Relaxed structures from a DFT study of an adatom of Ni on free-standing monolayer 1T-PtS2

They can include metastable forms and reference structures, such as a clean host or a free molecule. Learned potentials proposed many of the starting structures, and made any amorphous part.

A slab (NiPt25S50, charge +1, net moment 1 μB), relaxed in HSE06:
76
Lattice="17.6268 0 0 -8.8134 15.2653 0 0 0 18" pbc="T T F"
S 1.811 1.043 7.11
S 15.816 1.043 7.11
S 8.814 13.181 7.111
S 5.285 1.004 7.183
S 8.814 1.005 7.177
S 12.343 1.004 7.183
S 0 4.065 7.2
S 3.504 4.07 7.19
S 7.047 4.071 7.156
S 10.58 4.071 7.156
S 14.122 4.07 7.19
S -1.754 7.124 7.207
S 1.754 7.124 7.207
S 5.275 7.132 7.18
S 8.814 7.132 7.158
S 12.352 7.132 7.18
S -3.519 10.182 7.205
S 0 10.175 7.214
S 3.519 10.182 7.205
S 7.042 10.196 7.188
S 10.586 10.195 7.188
S -5.289 13.232 7.193
S -1.763 13.222 7.203
S 1.764 13.222 7.204
S 5.29 13.232 7.194
Pt 0 -0.001 8.229
Pt 3.535 0.016 8.408
Pt 7.053 0.001 8.412
Pt 10.575 0.001 8.412
Pt 14.092 0.016 8.409
Pt 1.783 3.046 8.415
Pt 15.844 3.046 8.415
Pt 5.296 3.057 8.39
Pt 8.814 3.055 8.382
Pt 12.331 3.057 8.391
Pt -3.525 6.106 8.416
Pt 0 6.1 8.434
Pt 3.526 6.106 8.415
Pt 7.052 6.108 8.385
Pt 10.576 6.108 8.385
Pt -5.287 9.16 8.414
Pt -1.762 9.158 8.434
Pt 1.763 9.158 8.434
Pt 5.288 9.161 8.414
Pt 8.814 9.155 8.393
Pt -3.528 12.215 8.429
Pt 0 12.212 8.432
Pt 3.529 12.215 8.429
Pt 7.063 12.203 8.409
Pt 10.565 12.202 8.409
S -0.001 1.969 9.607
S 3.545 2.041 9.632
S 7.056 2.049 9.616
S 10.572 2.049 9.616
S 14.083 2.042 9.633
S 5.302 5.086 9.619
S 8.814 5.09 9.603
S 12.325 5.086 9.619
S -3.536 8.136 9.643
S 3.537 8.136 9.643
S 7.06 8.134 9.619
S 10.567 8.134 9.619
S -5.301 11.197 9.647
S 5.302 11.197 9.647
S 8.814 11.183 9.633
S -7.104 14.29 9.604
S -3.529 14.259 9.647
S 0 14.259 9.642
S 3.53 14.259 9.647
S 7.104 14.291 9.605
S -1.77 5.076 9.652
S 1.771 5.076 9.652
S 0 8.135 9.658
S -1.767 11.197 9.656
S 1.768 11.197 9.656
Ni 0.001 -0.001 10.89

A slab (NiPt25S50, charge +1, net moment 1 μB), relaxed in HSE06:
76
Lattice="17.6268 0 0 -8.8134 15.2653 0 0 0 18" pbc="T T F"
S 1.778 1.028 7.136
S 5.289 1.014 7.146
S 8.814 1.013 7.146
S 12.325 1.028 7.136
S 15.864 1.024 7.079
S 0.015 4.076 7.142
S 7.051 4.07 7.136
S 14.088 4.077 7.141
S 5.286 7.128 7.139
S 8.816 7.129 7.139
S 12.344 7.126 7.149
S 10.58 10.18 7.15
S -5.288 13.229 7.149
S 5.293 13.214 7.142
S 8.81 13.213 7.141
S 3.5 4.058 7.164
S 10.601 4.058 7.162
S -1.762 7.123 7.153
S 1.759 7.126 7.15
S -3.524 10.176 7.156
S 0 10.176 7.156
S 3.522 10.18 7.151
S 7.051 10.219 7.175
S -1.762 13.229 7.154
S 1.764 13.229 7.15
Pt 0.007 -0.001 8.322
Pt 14.096 0 8.324
Pt -1.763 3.061 8.332
Pt 3.53 0.001 8.371
Pt 7.051 0 8.374
Pt 10.572 0.001 8.372
Pt 1.774 3.057 8.398
Pt 5.29 3.054 8.366
Pt 8.812 3.054 8.365
Pt 12.328 3.057 8.397
Pt -3.528 6.109 8.376
Pt 0.004 6.108 8.376
Pt 3.527 6.107 8.368
Pt 7.051 6.107 8.362
Pt 10.575 6.107 8.367
Pt -5.287 9.159 8.377
Pt -1.762 9.159 8.379
Pt 1.763 9.159 8.378
Pt 5.289 9.16 8.371
Pt 8.814 9.16 8.371
Pt -7.049 12.209 8.375
Pt -3.525 12.212 8.377
Pt 0 12.212 8.377
Pt 3.525 12.209 8.376
Pt 7.052 12.2 8.408
S -0.063 1.998 9.597
S 3.538 2.033 9.607
S 7.051 2.045 9.586
S 10.565 2.034 9.606
S 14.163 2 9.597
S -1.762 5.077 9.589
S 1.769 5.096 9.609
S 5.294 5.091 9.59
S 8.809 5.091 9.59
S 12.333 5.096 9.608
S -3.527 8.14 9.603
S 0.002 8.14 9.603
S 3.536 8.137 9.589
S 7.051 8.136 9.594
S 10.567 8.137 9.589
S -5.29 11.196 9.601
S -1.762 11.195 9.602
S 1.765 11.196 9.602
S 5.281 11.187 9.615
S 8.822 11.187 9.615
S -3.526 14.25 9.6
S -7.062 14.256 9.583
S 0.001 14.25 9.6
S 3.537 14.256 9.584
S 7.052 14.343 9.59
Ni 15.863 1.013 10.921

A slab (NiPt25S50, charge +1, net moment 3 μB), relaxed in HSE06:
76
Lattice="17.6268 0 0 -8.8134 15.2653 0 0 0 18" pbc="T T F"
S 1.847 1.066 7.486
S 15.748 1.244 7.479
S 8.951 13.018 7.479
S 5.318 13.247 7.513
S 5.237 0.987 7.624
S 8.793 1.005 7.59
S 12.314 1.038 7.569
S 3.473 4.042 7.624
S 7.014 4.05 7.585
S 10.558 4.073 7.573
S 14.111 4.093 7.615
S 1.743 7.124 7.64
S 5.267 7.113 7.59
S 8.806 7.107 7.573
S 12.343 7.126 7.602
S 7.056 10.146 7.568
S 0.003 10.178 7.637
S 3.527 10.173 7.584
S 10.6 10.174 7.615
S -1.773 13.213 7.64
S 1.76 13.233 7.585
S -0.017 4.095 7.68
S -1.751 7.137 7.658
S -3.508 10.181 7.658
S -5.276 13.203 7.68
Pt 8.733 15.22 8.108
Pt 14.096 0.069 8.733
Pt 7.108 12.174 8.733
Pt 10.572 0.007 8.805
Pt 5.262 3.038 8.832
Pt 8.793 3.049 8.802
Pt 12.316 3.069 8.805
Pt 3.515 6.098 8.837
Pt 7.037 6.091 8.802
Pt 10.565 6.1 8.809
Pt 8.816 9.131 8.805
Pt 1.777 9.17 8.845
Pt 5.292 9.153 8.805
Pt 0.016 12.219 8.845
Pt 3.554 12.229 8.777
Pt -1.775 15.261 8.837
Pt -1.788 3.112 8.906
Pt 1.734 3.053 8.89
Pt -3.532 6.123 8.854
Pt -0.001 6.126 8.898
Pt -5.277 9.145 8.854
Pt -1.749 9.167 8.881
Pt -7.012 12.161 8.906
Pt -3.509 12.202 8.898
Pt -5.303 15.24 8.89
S 7.216 14.343 9.73
S 7.04 2.04 10.043
S 10.561 2.046 10.026
S 14.054 2.041 10.049
S 5.286 5.077 10.043
S 8.799 5.08 10.026
S 12.316 5.088 10.047
S 7.052 8.123 10.026
S 10.564 8.122 10.047
S 1.814 11.225 10.04
S 5.33 11.227 9.99
S 8.795 11.152 10.049
S 3.574 14.268 9.99
S 3.508 2.026 10.089
S -1.793 5.135 10.126
S 1.78 5.09 10.097
S -3.526 8.141 10.094
S 3.547 8.144 10.05
S 0.025 8.167 10.105
S -5.263 11.145 10.126
S -1.728 11.203 10.105
S -3.516 14.262 10.097
S 0.012 14.266 10.051
S -0.05 2.395 10.392
S -6.766 14.024 10.392
Ni 0.354 0.204 10.521

A slab (NiPt25S50), relaxed in HSE06:
76
Lattice="17.6268 0 0 -8.8134 15.2653 0 0 0 18" pbc="T T F"
S 1.854 1.07 7.209
S 15.773 1.071 7.208
S 8.814 13.126 7.209
S 0 4.069 7.348
S -5.289 13.231 7.349
S 5.29 13.231 7.348
S 5.309 1.019 7.359
S 8.814 1.012 7.381
S 12.318 1.019 7.359
S 3.537 4.088 7.358
S 7.056 4.074 7.366
S 10.571 4.074 7.366
S 14.09 4.089 7.358
S -1.762 7.125 7.382
S 1.763 7.125 7.381
S 5.283 7.127 7.38
S 8.814 7.118 7.366
S 12.345 7.127 7.381
S -3.524 10.177 7.382
S 0 10.177 7.385
S 3.525 10.177 7.381
S 7.042 10.159 7.358
S 10.586 10.159 7.359
S -1.762 13.23 7.382
S 1.763 13.23 7.382
Pt 0 0 8.252
Pt 3.519 0.015 8.553
Pt 7.05 0 8.603
Pt 10.578 0 8.603
Pt 14.109 0.015 8.552
Pt 1.772 3.04 8.552
Pt 15.855 3.04 8.552
Pt 5.294 3.056 8.581
Pt 8.814 3.053 8.595
Pt 12.334 3.056 8.582
Pt -3.524 6.105 8.603
Pt 0 6.096 8.596
Pt 3.525 6.105 8.602
Pt 7.051 6.107 8.595
Pt 10.576 6.107 8.595
Pt -5.288 9.161 8.603
Pt -1.763 9.159 8.608
Pt 1.763 9.159 8.607
Pt 5.289 9.161 8.602
Pt 8.814 9.154 8.581
Pt -3.534 12.218 8.597
Pt 0 12.213 8.608
Pt 3.535 12.218 8.596
Pt 7.068 12.211 8.552
Pt 10.56 12.212 8.553
S 0.001 1.907 9.717
S -7.161 14.313 9.72
S 7.163 14.312 9.717
S 3.52 2.033 9.784
S 7.048 2.04 9.82
S 10.58 2.04 9.82
S 14.107 2.033 9.784
S -1.757 5.062 9.815
S 1.758 5.062 9.814
S 5.29 5.084 9.819
S 8.814 5.089 9.818
S 12.337 5.084 9.82
S -3.525 8.142 9.834
S 0.001 8.133 9.829
S 3.526 8.142 9.833
S 7.056 8.143 9.819
S 10.571 8.143 9.82
S -5.308 11.213 9.816
S -1.77 11.199 9.829
S 1.771 11.199 9.829
S 5.309 11.213 9.814
S 8.813 11.201 9.784
S 0.001 14.248 9.834
S -3.551 14.257 9.815
S 3.552 14.257 9.815
Ni 0.003 0.001 10.792

A slab (NiPt25S50, net moment 2 μB), relaxed in HSE06:
76
Lattice="17.6268 0 0 -8.8134 15.2653 0 0 0 18" pbc="T T F"
S 8.814 12.985 7.173
S 1.787 1.112 7.344
S 15.84 1.112 7.345
S -5.294 13.235 7.35
S 5.295 13.236 7.35
S 5.285 1.023 7.383
S 8.814 1.014 7.378
S 12.342 1.024 7.383
S 3.499 4.062 7.417
S 7.043 4.062 7.378
S 10.585 4.062 7.378
S 14.129 4.062 7.417
S -1.75 7.121 7.427
S 1.751 7.121 7.427
S 5.282 7.115 7.38
S 8.814 7.097 7.359
S 12.346 7.114 7.38
S 7.036 10.147 7.352
S 10.592 10.147 7.352
S -3.522 10.171 7.383
S 0 10.176 7.396
S 3.523 10.171 7.383
S -1.764 13.232 7.376
S 1.765 13.232 7.376
S 0 4.083 7.486
Pt 8.814 15.209 8.291
Pt 7.066 12.176 8.545
Pt 10.561 12.175 8.545
Pt 3.517 0.022 8.58
Pt 7.047 0.001 8.602
Pt 10.58 0.001 8.602
Pt 14.111 0.022 8.58
Pt 8.814 3.049 8.6
Pt 5.285 3.052 8.616
Pt 12.342 3.052 8.616
Pt -3.523 6.109 8.632
Pt 3.524 6.109 8.632
Pt 7.049 6.096 8.599
Pt 10.578 6.096 8.599
Pt 8.814 9.135 8.569
Pt -5.286 9.152 8.603
Pt -1.763 9.168 8.627
Pt 1.764 9.168 8.627
Pt 5.286 9.152 8.603
Pt -3.534 12.218 8.592
Pt 0 12.219 8.605
Pt 3.535 12.218 8.592
Pt -1.759 3.073 8.703
Pt 1.76 3.073 8.703
Pt 0 6.121 8.682
S -7.131 14.275 9.707
S 7.132 14.276 9.707
S 7.054 2.035 9.829
S 10.573 2.035 9.829
S 5.295 5.087 9.84
S 8.814 5.082 9.824
S 12.332 5.087 9.84
S 7.059 8.134 9.814
S 10.569 8.134 9.814
S -3.531 8.151 9.848
S 3.532 8.151 9.848
S -5.297 11.204 9.818
S -1.772 11.214 9.83
S 1.772 11.214 9.83
S 5.298 11.204 9.818
S 8.814 11.169 9.78
S -3.542 14.25 9.815
S 3.542 14.25 9.815
S 0 14.254 9.826
S 3.538 2.019 9.854
S 14.089 2.019 9.854
S -1.785 5.125 9.905
S 1.785 5.125 9.905
S 0 8.177 9.873
S 0 2.391 10.182
Ni 0.002 0.261 10.827

A slab (NiPt25S50, net moment 2 μB), relaxed in HSE06:
76
Lattice="17.6268 0 0 -8.8134 15.2653 0 0 0 18" pbc="T T F"
S 10.461 4.137 7.041
S 5.286 1.017 7.137
S 8.825 1.012 7.139
S 3.507 4.076 7.149
S 7.02 4.081 7.107
S 5.265 7.137 7.132
S 8.789 7.145 7.107
S 12.35 7.117 7.138
S -3.516 10.173 7.148
S 7.037 10.19 7.148
S 10.576 10.18 7.137
S -5.284 13.228 7.144
S -1.754 13.225 7.148
S 1.768 1.024 7.161
S 12.378 1.02 7.211
S 15.871 1.014 7.186
S 14.12 4.037 7.211
S -0.005 4.073 7.181
S -1.756 7.115 7.174
S 1.748 7.127 7.169
S 0.002 10.176 7.168
S 3.515 10.188 7.168
S 1.774 13.229 7.173
S 5.283 13.234 7.18
S 8.811 13.223 7.161
Pt 8.796 3.067 8.33
Pt 7.038 6.114 8.338
Pt 10.555 6.115 8.329
Pt 3.537 -0.001 8.374
Pt 7.056 0.003 8.362
Pt 10.58 0.011 8.389
Pt -1.746 3.043 8.433
Pt 1.78 3.059 8.406
Pt 5.284 3.057 8.357
Pt 12.296 3.079 8.362
Pt -0.002 6.106 8.407
Pt 3.521 6.111 8.375
Pt 14.095 6.098 8.389
Pt -1.764 9.157 8.387
Pt 1.759 9.162 8.395
Pt 5.282 9.161 8.374
Pt 8.808 9.162 8.356
Pt 12.339 9.154 8.361
Pt -7.043 12.204 8.373
Pt -3.52 12.21 8.37
Pt 0.002 12.215 8.387
Pt 3.525 12.215 8.406
Pt 7.055 12.195 8.405
Pt -8.791 15.253 8.385
Pt 5.305 15.257 8.432
S 3.546 2.03 9.609
S 7.047 2.042 9.577
S 10.543 2.069 9.573
S -1.768 5.091 9.635
S 1.775 5.092 9.624
S 5.293 5.091 9.582
S 8.798 5.098 9.551
S 12.293 5.101 9.573
S -3.537 8.144 9.6
S -0.003 8.145 9.623
S 3.531 8.139 9.606
S 7.052 8.137 9.581
S 10.569 8.142 9.577
S -5.283 11.188 9.591
S -1.766 11.197 9.604
S 1.758 11.196 9.622
S 5.292 11.183 9.623
S 8.828 11.18 9.608
S -7.028 14.235 9.605
S -3.517 14.248 9.591
S -0.007 14.257 9.6
S 3.521 14.252 9.634
S 0.006 1.999 9.655
S 7.085 14.259 9.654
S 14.32 1.91 9.816
Ni 16.017 0.926 10.959

A slab (NiPt25S50), relaxed in HSE06:
76
Lattice="17.6268 0 0 -8.8134 15.2653 0 0 0 18" pbc="T T F"
S 8.814 13.003 7.177
S 7.035 10.142 7.348
S 10.592 10.142 7.349
S 5.282 1.022 7.397
S 8.814 1.012 7.39
S 12.345 1.022 7.397
S 1.783 1.107 7.365
S 15.844 1.107 7.365
S 3.502 4.06 7.422
S 7.043 4.058 7.387
S 10.585 4.058 7.387
S 14.126 4.06 7.423
S -1.751 7.121 7.429
S 1.751 7.121 7.429
S 5.282 7.113 7.382
S 8.814 7.094 7.361
S 12.345 7.113 7.382
S -3.522 10.173 7.385
S 0 10.178 7.4
S 3.522 10.173 7.385
S -5.292 13.24 7.358
S -1.764 13.234 7.385
S 1.764 13.234 7.384
S 5.292 13.24 7.357
S 0 4.083 7.49
Pt 8.814 15.199 8.325
Pt 7.065 12.177 8.546
Pt 10.563 12.177 8.546
Pt 3.515 0.019 8.596
Pt 7.047 0.001 8.613
Pt 10.58 0.001 8.613
Pt 14.112 0.019 8.596
Pt 8.814 3.048 8.61
Pt 5.285 3.051 8.626
Pt 12.342 3.051 8.626
Pt -3.524 6.11 8.635
Pt 3.525 6.11 8.635
Pt 7.049 6.096 8.603
Pt 10.578 6.096 8.603
Pt 8.814 9.134 8.568
Pt -1.763 9.169 8.629
Pt 1.764 9.169 8.629
Pt 5.287 9.151 8.602
Pt 12.34 9.151 8.602
Pt -3.534 12.218 8.598
Pt 0 12.219 8.613
Pt 3.535 12.218 8.597
Pt -1.76 3.077 8.71
Pt 1.761 3.077 8.71
Pt 0 6.124 8.684
S -7.132 14.264 9.723
S 7.133 14.264 9.722
S 7.054 2.034 9.841
S 10.573 2.034 9.841
S 5.295 5.089 9.846
S 8.814 5.084 9.83
S 12.332 5.089 9.846
S 7.059 8.135 9.815
S 10.569 8.135 9.815
S -3.532 8.152 9.85
S 3.532 8.152 9.85
S -5.301 11.201 9.818
S -1.772 11.212 9.836
S 1.773 11.212 9.835
S 5.301 11.201 9.818
S 8.814 11.169 9.776
S -3.541 14.247 9.827
S 3.541 14.247 9.826
S 0 14.252 9.836
S 3.537 2.022 9.867
S 14.091 2.021 9.867
S -1.785 5.13 9.909
S 1.786 5.13 9.909
S 0 8.178 9.875
S 0 2.401 10.188
Ni 0.005 0.311 10.823

A slab (NiPt25S50, charge -1, net moment 1 μB), relaxed in r2SCAN+rVV10:
76
Lattice="17.6178 0 0 -8.8089 15.2574 0 0 0 18" pbc="T T F"
S 1.789 1.033 7.541
S 15.732 1.363 7.598
S 9.046 12.943 7.597
S 5.34 13.255 7.582
S 5.244 0.996 7.701
S 8.782 1.027 7.703
S 12.277 1.095 7.669
S 3.484 4.044 7.702
S 7.018 4.053 7.72
S 10.543 4.092 7.746
S 1.743 7.115 7.736
S 5.28 7.093 7.704
S 8.815 7.085 7.746
S 7.086 10.085 7.67
S -0.001 10.171 7.734
S 3.542 10.158 7.655
S -1.776 13.21 7.736
S 1.759 13.246 7.655
S -0.054 4.116 7.797
S 14.065 4.146 7.785
S -1.769 7.139 7.818
S 12.329 7.119 7.799
S 10.623 10.109 7.785
S -3.511 10.156 7.818
S -5.271 13.153 7.797
Pt 8.606 15.141 7.972
Pt 14.101 0.091 8.822
Pt 7.129 12.167 8.822
Pt 10.569 0.015 8.922
Pt 5.241 3.026 8.95
Pt 5.297 9.146 8.923
Pt 3.566 12.231 8.853
Pt 1.697 3.024 8.963
Pt 8.779 3.046 8.969
Pt 12.305 3.079 8.986
Pt 0.004 6.131 9.043
Pt 3.509 6.084 8.954
Pt 7.027 6.08 8.969
Pt 10.559 6.096 9.023
Pt 8.819 9.118 8.986
Pt -1.734 9.171 9.046
Pt 1.787 9.17 8.95
Pt -3.498 12.196 9.043
Pt 0.026 12.221 8.95
Pt -5.342 15.215 8.963
Pt -1.786 15.255 8.954
Pt -1.801 3.151 9.077
Pt -3.528 6.138 9.071
Pt -5.258 9.134 9.07
Pt -6.981 12.123 9.077
S 7.243 14.354 9.773
S 5.321 11.232 10.095
S 3.579 14.25 10.095
S 3.456 1.996 10.173
S 7.009 2.023 10.198
S 10.547 2.024 10.204
S 14.053 2.03 10.209
S 1.779 5.071 10.227
S 5.256 5.06 10.199
S 8.775 5.067 10.237
S 3.54 8.144 10.186
S 7.026 8.123 10.204
S 1.831 11.229 10.152
S 8.785 11.156 10.209
S -3.528 14.263 10.227
S 0.014 14.252 10.186
S 12.316 5.088 10.284
S 10.564 8.122 10.284
S -3.483 8.161 10.33
S 0.058 8.181 10.266
S -1.695 11.217 10.265
Ni 0.294 0.17 10.429
S -1.758 5.179 10.354
S -5.203 11.146 10.354
S -0.035 2.296 10.459
S -6.838 14.08 10.459

A slab (NiPt25S50, charge -1, net moment 1 μB), relaxed in r2SCAN+rVV10:
76
Lattice="17.6178 0 0 -8.8089 15.2574 0 0 0 18" pbc="T T F"
S 15.543 1.199 7.245
S 12.256 1.037 7.512
S 0.01 4.055 7.524
S 14.04 4.127 7.512
S 5.304 13.223 7.524
S 1.87 0.965 7.552
S 5.28 1.006 7.627
S 8.787 1.026 7.583
S 3.54 4.059 7.592
S 7.03 4.072 7.599
S 10.524 4.097 7.559
S -1.768 7.125 7.57
S 1.773 7.113 7.566
S 5.287 7.121 7.594
S 8.799 7.136 7.599
S 12.315 7.137 7.583
S -3.519 10.182 7.635
S 0.005 10.17 7.585
S 3.536 10.168 7.567
S 7.064 10.164 7.592
S 10.579 10.184 7.628
S -1.767 13.216 7.635
S 1.755 13.228 7.57
S 8.909 13.158 7.552
S -5.262 13.211 7.714
Pt 17.513 0.062 8.39
Pt 14.063 0.038 8.713
Pt 15.808 3.061 8.713
Pt 10.559 0.006 8.812
Pt 1.768 3.016 8.789
Pt 8.794 3.058 8.831
Pt 12.303 3.07 8.763
Pt 0.001 6.084 8.792
Pt 3.522 6.094 8.828
Pt 7.041 6.108 8.843
Pt 10.559 6.115 8.831
Pt 14.085 6.112 8.812
Pt -1.747 9.145 8.842
Pt 1.774 9.149 8.815
Pt 5.293 9.162 8.828
Pt 0.017 12.199 8.842
Pt 3.542 12.216 8.792
Pt 7.082 12.22 8.789
Pt 5.28 3.046 8.857
Pt -5.276 9.152 8.867
Pt 8.812 9.164 8.857
Pt -7.012 12.202 8.948
Pt -3.498 12.192 8.919
Pt -5.264 15.231 8.948
Pt -1.754 15.252 8.867
S -0.043 1.911 9.888
S 7.134 14.341 9.888
S 10.573 2.042 10.047
S 14.071 2.049 9.964
S -1.756 5.063 10.034
S 1.743 5.061 10.044
S 12.328 5.082 10.047
S 5.299 11.219 10.044
S 3.547 14.248 10.034
S 3.501 2.045 10.103
S 7.05 2.035 10.1
S 5.278 5.09 10.091
S 8.803 5.09 10.083
S -3.501 8.127 10.098
S 0.02 8.112 10.059
S 3.526 8.137 10.068
S 7.041 8.144 10.091
S 10.573 8.136 10.1
S -1.71 11.16 10.118
S 1.794 11.186 10.059
S 8.789 11.205 10.104
S 0.021 14.228 10.098
S -5.24 11.14 10.172
S -3.457 14.228 10.172
S -6.685 14.033 10.49
Ni -8.482 15.071 10.755

A slab (NiPt25S50, charge -1, net moment 1 μB), relaxed in r2SCAN+rVV10:
76
Lattice="17.6178 0 0 -8.8089 15.2574 0 0 0 18" pbc="T T F"
S 5.282 1.019 7.234
S 8.812 1.019 7.234
S 3.593 4.11 7.183
S 7.047 4.07 7.218
S 10.501 4.11 7.183
S -1.762 7.119 7.238
S 1.761 7.118 7.234
S 5.286 7.121 7.218
S 8.808 7.121 7.218
S 12.333 7.118 7.234
S 7.047 10.093 7.184
S -3.523 10.173 7.23
S 0 10.173 7.23
S 3.526 10.175 7.234
S 10.568 10.175 7.234
S -5.287 13.225 7.237
S -1.762 13.224 7.23
S 1.764 13.225 7.238
S 1.754 1.023 7.257
S 12.34 1.023 7.258
S 15.856 1.018 7.27
S 0 4.061 7.257
S 14.094 4.061 7.257
S 5.293 13.229 7.257
S 8.801 13.228 7.257
Pt 3.524 0.003 8.487
Pt 7.047 0.002 8.476
Pt 10.57 0.003 8.487
Pt -1.762 3.06 8.516
Pt 1.766 3.055 8.495
Pt 5.288 3.057 8.469
Pt 8.806 3.057 8.469
Pt 12.328 3.055 8.496
Pt 0.002 6.103 8.487
Pt 3.528 6.104 8.469
Pt 7.047 6.104 8.462
Pt 10.565 6.104 8.469
Pt 14.092 6.103 8.487
Pt -5.286 9.155 8.476
Pt -1.762 9.155 8.477
Pt 1.763 9.155 8.476
Pt 5.288 9.151 8.469
Pt 8.806 9.151 8.469
Pt -3.524 12.207 8.478
Pt 0 12.207 8.477
Pt 3.525 12.205 8.487
Pt 7.047 12.202 8.496
Pt 10.569 12.205 8.487
Pt -8.802 15.255 8.516
Pt 5.279 15.255 8.516
S 3.53 2.044 9.722
S 7.047 2.031 9.727
S 10.564 2.044 9.722
S -1.762 5.1 9.739
S 1.772 5.088 9.722
S 5.289 5.089 9.71
S 8.805 5.089 9.711
S 12.322 5.088 9.722
S -3.524 8.144 9.725
S 0.001 8.144 9.725
S 3.519 8.141 9.727
S 7.047 8.135 9.711
S 10.574 8.141 9.727
S -5.281 11.186 9.725
S -1.762 11.19 9.723
S 1.757 11.186 9.725
S 5.289 11.18 9.722
S 8.805 11.18 9.722
S -7.036 14.235 9.739
S -3.518 14.239 9.724
S -0.005 14.239 9.725
S 3.512 14.235 9.739
S -0.08 1.99 9.845
S 14.175 1.99 9.845
S 7.047 14.331 9.844
Ni 15.856 1.016 10.817

A slab (NiPt25S50, charge -1, net moment 1 μB), relaxed in HSE06:
76
Lattice="17.6268 0 0 -8.8134 15.2653 0 0 0 18" pbc="T T F"
S 1.798 1.037 7.551
S 12.283 1.094 7.647
S 15.735 1.36 7.581
S 7.089 10.091 7.646
S 3.54 10.159 7.627
S 9.046 12.946 7.578
S 1.755 13.252 7.628
S 5.331 13.255 7.552
S 5.248 0.998 7.681
S 8.788 1.03 7.677
S 3.489 4.045 7.68
S 7.024 4.055 7.696
S 10.55 4.093 7.72
S 1.743 7.117 7.71
S 5.286 7.096 7.676
S 8.82 7.09 7.719
S -0.004 10.175 7.706
S -1.779 13.217 7.71
S -0.05 4.117 7.78
S 14.074 4.142 7.759
S -1.771 7.141 7.789
S 12.333 7.12 7.767
S 10.625 10.117 7.758
S -3.515 10.161 7.789
S -5.272 13.164 7.779
Pt 8.595 15.139 7.944
Pt 14.101 0.086 8.773
Pt 3.561 12.233 8.805
Pt 7.125 12.169 8.771
Pt 10.571 0.014 8.876
Pt 1.706 3.036 8.933
Pt 5.247 3.029 8.909
Pt 8.785 3.048 8.924
Pt 12.311 3.08 8.941
Pt 3.512 6.089 8.909
Pt 7.032 6.085 8.924
Pt 5.297 9.148 8.874
Pt 8.823 9.122 8.939
Pt 1.785 9.172 8.902
Pt 0.022 12.225 8.903
Pt -5.33 15.224 8.933
Pt -1.784 15.263 8.909
Pt -1.802 3.156 9.034
Pt -3.531 6.14 9.02
Pt 0.003 6.134 8.999
Pt 10.564 6.1 8.976
Pt -5.262 9.137 9.019
Pt -1.737 9.174 8.996
Pt -6.981 12.127 9.033
Pt -3.5 12.201 8.999
S 7.229 14.351 9.678
S 5.316 11.233 10.027
S 3.572 14.252 10.028
S 3.471 2.003 10.12
S 7.018 2.024 10.135
S 10.552 2.024 10.139
S 14.059 2.026 10.141
S 5.262 5.066 10.134
S 3.54 8.149 10.118
S 7.029 8.127 10.138
S 1.827 11.231 10.084
S 8.785 11.162 10.139
S 0.013 14.256 10.119
S 1.781 5.081 10.165
S 8.782 5.07 10.172
S 12.322 5.091 10.216
S 10.57 8.127 10.215
S 0.055 8.187 10.198
S -1.696 11.219 10.198
S -3.521 14.267 10.167
S -1.764 5.186 10.286
S -3.487 8.164 10.258
S -5.205 11.145 10.286
Ni 0.318 0.183 10.449
S -0.035 2.357 10.414
S -6.789 14.057 10.412

A slab (NiPt25S50, charge -1, net moment 1 μB), relaxed in HSE06:
76
Lattice="17.6268 0 0 -8.8134 15.2653 0 0 0 18" pbc="T T F"
S 15.456 1.254 7.188
S 12.252 1.038 7.496
S 0.006 4.063 7.495
S 10.521 4.103 7.545
S 14.041 4.136 7.497
S 1.775 7.117 7.54
S 3.538 10.17 7.54
S 5.298 13.229 7.495
S 1.886 0.95 7.562
S 5.275 1.002 7.624
S 8.789 1.029 7.569
S 3.542 4.057 7.576
S 7.03 4.073 7.589
S -1.775 7.132 7.551
S 5.291 7.122 7.574
S 8.801 7.142 7.589
S 12.317 7.14 7.569
S -3.521 10.187 7.627
S 0.004 10.175 7.565
S 7.072 10.17 7.576
S 10.583 10.196 7.624
S -1.769 13.221 7.626
S 1.75 13.237 7.551
S 8.934 13.157 7.562
S -5.255 13.211 7.716
Pt 17.558 0.04 8.399
Pt 14.053 0.045 8.661
Pt 1.766 3.017 8.745
Pt 12.302 3.075 8.724
Pt 15.801 3.073 8.661
Pt 0 6.09 8.746
Pt 3.54 12.221 8.746
Pt 7.083 12.228 8.745
Pt 10.56 0.006 8.778
Pt 5.28 3.047 8.827
Pt 8.795 3.06 8.799
Pt 3.522 6.098 8.786
Pt 7.042 6.112 8.81
Pt 10.561 6.119 8.799
Pt 14.089 6.118 8.778
Pt -1.746 9.149 8.807
Pt -5.277 9.155 8.836
Pt 1.775 9.152 8.771
Pt 5.294 9.167 8.786
Pt 8.815 9.17 8.827
Pt 0.018 12.204 8.807
Pt -1.753 15.258 8.836
Pt -7 12.195 8.935
Pt -3.492 12.193 8.897
Pt -5.247 15.231 8.935
S -0.066 1.94 9.794
S 7.1 14.353 9.794
S 14.072 2.052 9.894
S 7.054 2.035 10.05
S 10.576 2.043 9.992
S -1.756 5.079 9.977
S 1.741 5.067 9.977
S 5.277 5.095 10.034
S 8.805 5.094 10.033
S 12.332 5.085 9.992
S -3.501 8.135 10.046
S 0.023 8.115 9.997
S 3.526 8.141 10.003
S 7.04 8.149 10.034
S 10.578 8.14 10.05
S 1.797 11.188 9.996
S 5.296 11.225 9.977
S 0.018 14.23 10.046
S 3.537 14.247 9.977
S 3.499 2.051 10.053
S -5.233 11.135 10.13
S -1.702 11.16 10.07
S 8.787 11.21 10.053
S -3.446 14.231 10.13
S -6.609 13.993 10.464
Ni -8.453 15.06 10.812
